Relaxed structures from a DFT study of Sb on C's site in C (Fd-3m)

They can include metastable forms, forms that only their symmetry keeps from distorting, and reference structures, such as a clean host or a free molecule. Many lattices were held, and may come from another functional. Learned potentials proposed many of the starting structures, and made any amorphous part.

A supercell with the defect (215 C and 1 Sb atoms, charge +1), relaxed in r2SCAN:
216
Lattice="0 0 10.6793 0 -10.6793 0 10.6793 0 0" pbc="T T T"
C 4.196 -6.866 0.253
C 2.034 -4.704 0.255
C 0.439 -10.24 0.444
C 4.009 -10.242 0.441
C 7.574 -10.244 0.444
C 2.225 -8.476 0.444
C 5.829 -8.499 0.441
C 9.34 -8.461 0.444
C 0.424 -6.675 0.445
C 7.572 -6.679 0.441
C 5.806 -4.894 0.444
C 9.337 -4.891 0.441
C 0.401 -3.071 0.442
C 4.005 -3.094 0.444
C 7.57 -3.109 0.444
C 2.221 -1.328 0.441
C 5.791 -1.33 0.444
C 9.335 -1.325 0.444
C 3.115 -9.358 1.335
C 6.697 -9.367 1.333
C 10.212 -9.366 1.337
C 4.958 -7.628 1.314
C 8.454 -7.569 1.335
Sb 3.115 -5.785 1.335
C 6.688 -5.785 1.335
C 10.221 -5.785 1.335
C 8.454 -4.001 1.335
C 1.272 -3.942 1.315
C 3.115 -2.211 1.335
C 6.696 -2.203 1.337
C 10.212 -2.203 1.333
C 1.331 -0.445 1.335
C 4.899 -0.445 1.335
C 8.454 -0.445 1.335
C 1.272 -7.628 1.355
C 4.958 -3.941 1.355
C 2.221 -10.242 2.228
C 5.791 -10.24 2.226
C 9.335 -10.244 2.226
C 0.401 -8.499 2.228
C 4.005 -8.475 2.225
C 7.57 -8.461 2.226
C 5.806 -6.675 2.225
C 9.337 -6.678 2.228
C 0.424 -4.894 2.225
C 7.572 -4.891 2.228
C 2.224 -3.094 2.225
C 5.829 -3.071 2.228
C 9.339 -3.108 2.226
C 0.439 -1.33 2.226
C 4.009 -1.328 2.228
C 7.574 -1.325 2.225
C 2.034 -6.865 2.416
C 4.195 -4.704 2.416
C 1.325 -9.365 3.125
C 4.898 -9.351 3.118
C 8.452 -9.349 3.118
C 6.681 -7.568 3.118
C 10.214 -7.574 3.125
C 8.454 -5.785 3.119
C 6.695 -3.995 3.125
C 10.227 -4.001 3.119
C 1.331 -2.218 3.119
C 4.904 -2.205 3.125
C 8.457 -2.22 3.118
C 3.115 -0.445 3.119
C 6.679 -0.443 3.118
C 10.23 -0.447 3.118
C 3.095 -7.628 3.178
C 1.272 -5.804 3.178
C 4.958 -5.764 3.178
C 3.134 -3.941 3.178
C 0.439 -10.243 4.011
C 4.006 -10.24 4.011
C 7.565 -10.235 4.007
C 2.222 -8.499 4.049
C 5.786 -8.456 4.006
C 9.336 -8.461 4.011
C 0.401 -6.678 4.049
C 4.005 -6.675 4.026
C 7.57 -6.676 4.011
C 2.224 -4.894 4.026
C 5.829 -4.891 4.049
C 9.339 -4.894 4.011
C 0.444 -3.114 4.006
C 4.008 -3.071 4.049
C 7.573 -3.109 4.011
C 2.224 -1.33 4.011
C 5.791 -1.327 4.011
C 9.345 -1.335 4.007
C 3.113 -9.366 4.917
C 6.676 -9.345 4.896
C 10.231 -9.348 4.898
C 1.325 -7.574 4.915
C 4.898 -7.568 4.902
C 8.452 -7.568 4.899
C 3.115 -5.785 4.909
C 6.697 -5.782 4.917
C 10.212 -5.787 4.917
C 1.331 -4.001 4.902
C 4.904 -3.995 4.915
C 8.457 -4.001 4.899
C 3.117 -2.203 4.917
C 6.678 -2.221 4.898
C 10.233 -2.224 4.896
C 1.331 -0.447 4.899
C 4.898 -0.443 4.899
C 8.454 -0.445 4.896
C 2.224 -10.244 5.794
C 5.787 -10.235 5.784
C 9.343 -10.236 5.786
C 0.439 -8.461 5.793
C 4.006 -8.461 5.79
C 7.565 -8.457 5.784
C 2.221 -6.678 5.792
C 5.791 -6.676 5.79
C 9.335 -6.676 5.794
C 0.439 -4.894 5.79
C 4.009 -4.891 5.792
C 7.574 -4.894 5.794
C 2.224 -3.108 5.79
C 5.791 -3.109 5.793
C 9.345 -3.113 5.785
C 0.443 -1.335 5.785
C 4.006 -1.325 5.794
C 7.566 -1.334 5.786
C 1.331 -9.349 6.677
C 4.898 -9.349 6.672
C 8.454 -9.346 6.675
C 3.115 -7.569 6.675
C 6.679 -7.568 6.672
C 10.23 -7.568 6.677
C 1.331 -5.785 6.675
C 4.899 -5.785 6.675
C 8.454 -5.785 6.675
C 3.115 -4.001 6.675
C 6.679 -4.001 6.677
C 10.23 -4.001 6.672
C 1.331 -2.22 6.672
C 4.898 -2.22 6.677
C 8.454 -2.223 6.675
C 3.115 -0.445 6.675
C 6.676 -0.445 6.675
C 10.233 -0.445 6.675
C 0.443 -10.235 7.564
C 4.006 -10.244 7.555
C 7.566 -10.236 7.563
C 2.224 -8.461 7.559
C 5.791 -8.461 7.556
C 9.345 -8.457 7.564
C 0.439 -6.676 7.559
C 4.009 -6.679 7.557
C 7.574 -6.676 7.555
C 2.221 -4.891 7.557
C 5.791 -4.894 7.559
C 9.335 -4.894 7.555
C 0.439 -3.109 7.556
C 4.006 -3.109 7.559
C 7.565 -3.113 7.564
C 2.224 -1.325 7.555
C 5.787 -1.335 7.564
C 9.343 -1.334 7.563
C 3.117 -9.367 8.432
C 1.331 -7.568 8.448
C 4.905 -7.575 8.434
C 8.457 -7.568 8.45
C 3.115 -5.785 8.441
C 6.697 -5.787 8.432
C 10.212 -5.782 8.433
C 1.325 -3.995 8.434
C 4.898 -4.001 8.448
C 8.452 -4.001 8.45
C 3.113 -2.203 8.432
C 1.331 -0.443 8.45
C 4.898 -0.447 8.45
C 6.678 -9.348 8.451
C 10.233 -9.345 8.453
C 6.676 -2.224 8.453
C 10.231 -2.221 8.451
C 8.454 -0.445 8.453
C 2.224 -10.24 9.338
C 5.791 -10.243 9.338
C 9.345 -10.235 9.342
C 0.444 -8.456 9.343
C 4.009 -8.499 9.3
C 7.573 -8.461 9.338
C 2.225 -6.675 9.323
C 5.829 -6.678 9.3
C 9.34 -6.676 9.338
C 0.401 -4.892 9.3
C 4.005 -4.894 9.323
C 7.57 -4.894 9.338
C 2.222 -3.071 9.3
C 5.786 -3.114 9.343
C 9.336 -3.109 9.338
C 0.439 -1.327 9.338
C 4.006 -1.33 9.338
C 7.565 -1.335 9.342
C 1.331 -9.351 10.231
C 4.905 -9.365 10.224
C 8.457 -9.349 10.231
C 3.135 -7.628 10.171
C 6.695 -7.575 10.224
C 10.227 -7.568 10.231
C 1.272 -5.764 10.171
C 4.958 -5.805 10.171
C 8.454 -5.785 10.23
C 6.681 -4.001 10.231
C 10.214 -3.995 10.225
C 3.094 -3.941 10.171
C 1.325 -2.205 10.225
C 4.898 -2.218 10.231
C 8.452 -2.22 10.231
C 3.115 -0.445 10.23
C 6.679 -0.447 10.231
C 10.23 -0.443 10.231
